Relaxed structures from a DFT study of these cases:
- solid Al(iPr-amd)3; molecular crystal, 1 formula unit per primitive cell, hypothetical packing copied from the In analogue, an ordered model of a disordered crystal
- gaseous Al(iPr-amd)3; 1 formula unit per primitive cell, hypothetical packing copied from the In analogue, an ordered model of a disordered crystal

They can include metastable forms, forms that only their symmetry keeps from distorting, and reference structures, such as a clean host or a free molecule. Many lattices were held, and may come from another functional.

The crystal (AlC24H51N6), relaxed in rev-vdW-DF2 with the lattice free:
{"group": "R3", "cell": {"a": 15.54, "c": 9.462}, "sites": [["Al", "3a", 0, 0, 0.0479], ["C", "9b", 0.0258, 0.8041, 0.245], ["C", "9b", 0.0448, 0.1687, 0.3961], ["C", "9b", 0.0502, 0.8292, 0.8332], ["C", "9b", 0.0889, 0.2018, 0.2479], ["C", "9b", 0.0982, 0.3961, 0.7077], ["C", "9b", 0.1688, 0.0249, 0.0445], ["C", "9b", 0.1898, 0.0922, 0.7011], ["C", "9b", 0.1942, 0.7253, 0.5132], ["H", "9b", 0.0212, 0.7682, 0.1428], ["H", "9b", 0.0305, 0.4021, 0.7076], ["H", "9b", 0.0339, 0.7594, 0.3291], ["H", "9b", 0.0401, 0.0975, 0.4232], ["H", "9b", 0.057, 0.6092, 0.4209], ["H", "9b", 0.0603, 0.4852, 0.892], ["H", "9b", 0.0739, 0.5868, 0.6011], ["H", "9b", 0.0917, 0.2239, 0.4763], ["H", "9b", 0.0931, 0.1887, 0.799], ["H", "9b", 0.0948, 0.3528, 0.802], ["H", "9b", 0.0963, 0.3539, 0.6136], ["H", "9b", 0.1114, 0.0506, 0.6678], ["H", "9b", 0.1549, 0.4482, 0.3697], ["H", "9b", 0.1579, 0.7677, 0.5477], ["H", "9b", 0.175, 0.4777, 0.0694], ["H", "9b", 0.1814, 0.7113, 0.9283], ["H", "9b", 0.1838, 0.749, 0.2874], ["N", "9b", 0.0277, 0.1281, 0.1423], ["N", "9b", 0.1349, 0.0651, 0.9509]]}

A free molecule (1 Al, 24 C, 51 H and 6 N atoms), relaxed in rev-vdW-DF2:
82
pbc="F F F"
H -4.017 1.699 -0.744
H -4.026 0.31 -1.852
H -4.466 0.083 -0.145
H 2.817 -1.892 -2.861
H 3.451 -0.228 -2.862
H 2.066 -0.655 -3.89
H 0.337 0.046 4.46
H 1.632 1.189 4.053
H 1.954 -0.565 4.07
H -2.702 -3.291 0.093
H -4.004 -2.227 -0.487
H -4.183 -3.085 1.068
H -1.635 -1.055 2.957
H -1.228 -2.548 2.083
H -2.734 -2.464 3.042
H -0.851 2.574 -4.03
H -1.158 0.841 -3.735
H 0.318 1.603 -3.087
H 0.049 3.356 -1.1
H -1.601 3.786 -0.587
H -1.031 4.242 -2.216
H -0.609 -3.404 -0.479
H 1.013 -3.887 -1.03
H -0.428 -4.46 -1.911
H -2.061 -1.863 -2.107
H -1.282 -1.249 -3.59
H -1.671 -2.985 -3.444
H 3.965 2.641 0.483
H 3.086 1.265 1.215
H 2.186 2.687 0.644
H 2.09 3.2 -1.883
H 2.805 2.058 -3.044
H 3.864 3.053 -2.008
H 0.844 -3.599 1.495
H 0.88 -3.036 3.185
H 2.27 -3.935 2.515
H 3.564 -1.167 0.338
H 2.496 -2.471 -0.237
H 3.828 -2.844 0.891
H -2.628 1.282 2.392
H -2.571 3.021 2.799
H -2.234 2.478 1.131
H 0.076 3.747 1.274
H 1.149 3.401 2.654
H -0.398 4.251 2.92
H -3.625 -0.73 1.519
H -2.561 2.234 -2.248
H 0.759 -2.556 -3.086
H 3.79 0.759 -1.11
H 2.768 -1.505 2.648
H -0.555 1.872 3.616
C -2.345 0.351 -0.506
C 1.577 -0.477 -1.801
C 0.799 0.126 2.363
N -1.907 -0.621 0.302
N -1.335 1.071 -0.995
N 0.505 -1.207 -1.492
N 1.692 0.586 -0.996
N 1.116 -0.86 1.521
N 0.03 1.046 1.775
C -3.794 0.624 -0.82
C 2.536 -0.829 -2.908
C 1.214 0.2 3.811
C -3.465 -2.564 0.412
C -2.058 -1.894 2.385
C -0.751 1.761 -3.292
C -0.992 3.458 -1.443
C 0.006 -3.604 -1.37
C -1.325 -2.097 -2.89
C 3.046 2.037 0.432
C 2.917 2.49 -2.038
C 1.493 -3.188 2.284
C 3.059 -2.1 0.63
C -2.102 2.228 2.194
C 0.097 3.458 2.336
C -2.81 -1.389 1.153
C -1.49 2.116 -1.995
C 0.05 -2.356 -2.26
C 2.9 1.404 -0.952
C 2.126 -1.869 1.823
C -0.613 2.112 2.538
Al 0.023 0.007 0.031
